Relaxed surfaces of Hf4C2N (C2/m)

Miller indices refer to the conventional cell with roughly a = 12.1 Å, b = 3.3 Å, c = 5.6 Å, beta = 117.3°. A slab's termination, or an adsorbate's site, needn't be the most stable one. Unless it was free, the lattice is the bulk crystal's, which may come from another functional.

A (001) slab with Hf4N beyond the crystal's formula (4 C, 12 Hf and 3 N atoms), relaxed in r2SCAN:
19
Lattice="3.2485 0 0 1.6243 6.0247 0 0 0 27.7701" pbc="T T F"
Hf 1.624 3.055 7.628
Hf 3.249 0.404 7.999
N 3.249 2.567 8.888
Hf 3.249 4.6 9.875
C 3.249 0.112 10.214
Hf 1.624 1.7 10.37
Hf 1.624 5.924 12.455
C 1.624 1.554 12.623
Hf 3.249 3.056 12.913
N 3.249 5.112 13.885
Hf 1.624 1.143 14.857
C 3.249 2.646 15.147
Hf 1.624 4.3 15.315
Hf 3.249 2.5 17.4
C 1.624 4.087 17.556
Hf 3.249 5.624 17.896
N 1.624 1.632 18.882
Hf 1.624 3.795 19.771
Hf 3.249 1.145 20.142

A (001) slab with Hf12N3 beyond the crystal's formula (6 C, 24 Hf and 6 N atoms), relaxed in r2SCAN:
36
Lattice="3.2485 0 0 0 12.0495 0 0 0 27.7701" pbc="T T F"
Hf 1.624 3.136 7.64
Hf 0 9.037 7.661
Hf 0 0.469 7.986
Hf 1.624 6.381 8.094
N 0 2.609 8.92
N 1.624 8.486 8.956
Hf 1.624 10.62 9.84
Hf 0 4.577 9.925
C 0 0.105 10.19
Hf 1.624 1.695 10.366
Hf 0 7.864 10.389
Hf 0 11.931 12.443
Hf 1.624 5.907 12.543
C 1.624 1.532 12.593
C 0 7.574 12.606
Hf 0 3.038 12.902
Hf 1.624 9.064 12.927
N 0 5.112 13.885
N 1.624 11.137 13.885
Hf 1.624 1.161 14.844
Hf 0 7.186 14.868
C 0 2.651 15.164
Hf 1.624 4.317 15.227
C 1.624 8.692 15.177
Hf 0 10.343 15.327
Hf 0 2.361 17.382
Hf 1.624 8.529 17.404
C 0 10.119 17.58
Hf 0 5.648 17.845
Hf 1.624 11.654 17.93
N 1.624 1.738 18.814
N 0 7.615 18.851
Hf 1.624 3.844 19.676
Hf 0 9.755 19.784
Hf 0 1.187 20.109
Hf 1.624 7.088 20.131

A (001) slab with Hf8N2 beyond the crystal's formula (2 C, 12 Hf and 3 N atoms), relaxed in r2SCAN:
17
Lattice="3.2485 0 0 1.6243 6.0247 0 0 0 27.7701" pbc="T T F"
Hf 1.624 3.123 7.668
Hf 3.248 0.437 8.072
N 3.248 2.517 8.964
Hf 3.248 4.59 9.89
Hf 1.624 1.846 10.381
Hf 1.625 5.891 12.526
C 1.624 1.532 12.578
Hf 3.248 3.029 12.918
N 3.249 5.112 13.885
Hf 1.625 1.171 14.852
C 3.248 2.668 15.192
Hf 1.624 4.334 15.244
Hf 3.249 2.354 17.389
Hf 3.249 5.634 17.88
N 1.624 1.683 18.806
Hf 1.624 3.763 19.698
Hf 3.249 1.077 20.102

A (001) slab with Hf8N2 beyond the crystal's formula (8 C, 24 Hf and 6 N atoms), relaxed in r2SCAN:
38
Lattice="3.2485 0 0 0 12.0495 0 0 0 27.7701" pbc="T T F"
Hf 0 9.272 7.627
C 1.624 10.881 7.588
Hf 1.624 3.163 7.653
Hf 0 0.341 7.892
Hf 1.624 6.429 8.079
N 0 2.618 8.877
N 1.624 8.414 8.973
Hf 0 4.62 9.91
Hf 1.624 10.593 9.904
C 0 0.087 10.161
Hf 1.624 1.683 10.331
Hf 0 7.877 10.398
Hf 0 11.924 12.436
C 1.624 1.532 12.56
Hf 1.624 5.906 12.553
C 0 7.576 12.634
Hf 0 3.04 12.88
Hf 1.624 9.06 12.947
N 0 5.112 13.885
N 1.624 11.137 13.885
Hf 1.624 1.165 14.824
Hf 0 7.184 14.89
C 0 2.648 15.136
Hf 1.624 4.319 15.217
C 1.624 8.693 15.21
Hf 0 10.35 15.335
Hf 0 2.348 17.372
Hf 1.624 8.542 17.439
C 0 10.138 17.609
Hf 0 5.605 17.861
Hf 1.624 11.681 17.866
N 1.624 1.811 18.797
N 0 7.606 18.894
Hf 1.624 3.795 19.691
Hf 0 9.883 19.879
Hf 0 0.953 20.143
Hf 1.624 7.061 20.117
C 1.624 11.393 20.183

A (001) slab with Hf4N beyond the crystal's formula (10 C, 24 Hf and 6 N atoms), relaxed in r2SCAN:
40
Lattice="3.2485 0 0 0 12.0495 0 0 0 27.7701" pbc="T T F"
Hf 0 9.29 7.611
C 1.624 10.932 7.566
Hf 1.624 3.145 7.68
Hf 0 0.342 7.878
Hf 1.624 6.537 8.023
N 0 2.587 8.849
N 1.624 8.529 8.934
Hf 0 4.645 9.897
Hf 1.624 10.596 9.895
C 0 0.089 10.159
C 1.624 6.13 10.248
Hf 1.624 1.68 10.327
Hf 0 7.768 10.4
Hf 0 11.929 12.435
Hf 1.624 5.94 12.484
C 1.624 1.542 12.575
C 0 7.586 12.656
Hf 0 3.043 12.887
Hf 1.624 9.087 12.943
N 0 5.112 13.885
N 1.624 11.137 13.885
Hf 1.624 1.138 14.827
Hf 0 7.182 14.883
C 0 2.639 15.114
C 1.624 8.683 15.195
Hf 1.624 4.284 15.286
Hf 0 10.345 15.335
Hf 0 2.456 17.37
Hf 1.624 8.544 17.443
C 1.624 4.095 17.522
C 0 10.135 17.612
Hf 0 5.58 17.873
Hf 1.624 11.678 17.875
N 1.624 1.696 18.836
N 0 7.638 18.921
Hf 1.624 3.688 19.747
Hf 0 9.883 19.892
Hf 1.624 7.08 20.09
Hf 0 0.935 20.159
C 1.624 11.342 20.204

A (001) slab with C2Hf8 beyond the crystal's formula (10 C, 24 Hf and 4 N atoms), relaxed in r2SCAN:
38
Lattice="3.2485 0 0 0 12.0495 0 0 0 27.7701" pbc="T T F"
Hf 0 9.286 7.549
Hf 1.624 3.094 7.634
C 1.624 10.778 7.627
Hf 0 0.335 7.919
Hf 1.624 6.367 8.002
N 0 2.577 8.862
Hf 0 4.603 9.9
Hf 1.624 10.583 9.92
C 0 0.063 10.174
C 1.624 6.193 10.199
Hf 1.624 1.682 10.332
Hf 0 7.724 10.389
Hf 0 11.94 12.446
Hf 1.624 5.926 12.469
C 1.624 1.547 12.58
C 0 7.58 12.637
Hf 0 3.055 12.889
Hf 1.624 9.072 12.94
N 0 5.112 13.885
N 1.624 11.137 13.885
Hf 1.624 1.152 14.83
Hf 0 7.17 14.881
C 0 2.644 15.133
C 1.624 8.677 15.19
Hf 1.624 4.298 15.301
Hf 0 10.334 15.324
Hf 0 2.501 17.381
Hf 1.624 8.542 17.438
C 1.624 4.031 17.571
C 0 10.161 17.596
Hf 0 5.621 17.871
Hf 1.624 11.691 17.85
N 0 7.648 18.908
Hf 1.624 3.857 19.768
Hf 0 9.889 19.852
Hf 1.624 7.13 20.136
C 1.624 11.496 20.143
Hf 0 0.939 20.221

A (001) slab (6 C, 12 Hf and 3 N atoms), relaxed in r2SCAN:
21
Lattice="3.2485 0 0 1.6243 6.0247 0 0 0 27.7701" pbc="T T F"
Hf 1.624 3.333 7.637
C 3.249 4.978 7.584
Hf 3.249 0.383 7.929
N 3.249 2.526 8.888
Hf 3.249 4.603 9.924
C 3.249 0.086 10.201
Hf 1.624 1.726 10.346
Hf 1.624 5.921 12.459
C 1.624 1.553 12.608
Hf 3.249 3.05 12.916
N 3.249 5.112 13.885
Hf 1.624 1.149 14.854
C 3.249 2.647 15.162
Hf 1.624 4.303 15.311
Hf 3.249 2.473 17.424
C 1.624 4.114 17.569
Hf 3.249 5.622 17.847
N 1.624 1.674 18.882
Hf 1.624 3.816 19.841
Hf 3.249 0.867 20.133
C 3.249 5.246 20.186

A (001) slab with Hf6 beyond the crystal's formula (8 C, 22 Hf and 4 N atoms), relaxed in r2SCAN:
34
Lattice="3.2485 0 0 0 12.0495 0 0 0 27.7701" pbc="T T F"
Hf 0 9.118 7.633
Hf 1.624 6.539 7.984
Hf 0 0.22 8.081
N 1.624 8.591 8.953
Hf 0 4.632 9.88
Hf 1.624 10.574 9.928
C 0 0.148 10.218
C 1.624 6.09 10.193
Hf 1.624 1.653 10.399
Hf 0 7.715 10.382
Hf 1.624 5.911 12.467
Hf 0 11.94 12.476
C 1.624 1.558 12.602
C 0 7.567 12.632
Hf 0 3.069 12.881
Hf 1.624 9.056 12.929
N 0 5.112 13.885
N 1.624 11.137 13.885
Hf 1.624 1.169 14.841
Hf 0 7.156 14.89
C 0 2.657 15.139
C 1.624 8.666 15.168
Hf 1.624 4.313 15.303
Hf 0 10.334 15.294
Hf 0 2.509 17.388
Hf 1.624 8.571 17.371
C 1.624 4.135 17.578
C 0 10.076 17.552
Hf 1.624 11.699 17.842
Hf 0 5.592 17.89
N 1.624 1.634 18.818
Hf 0 10.005 19.689
Hf 1.624 3.686 19.786
Hf 0 1.106 20.137
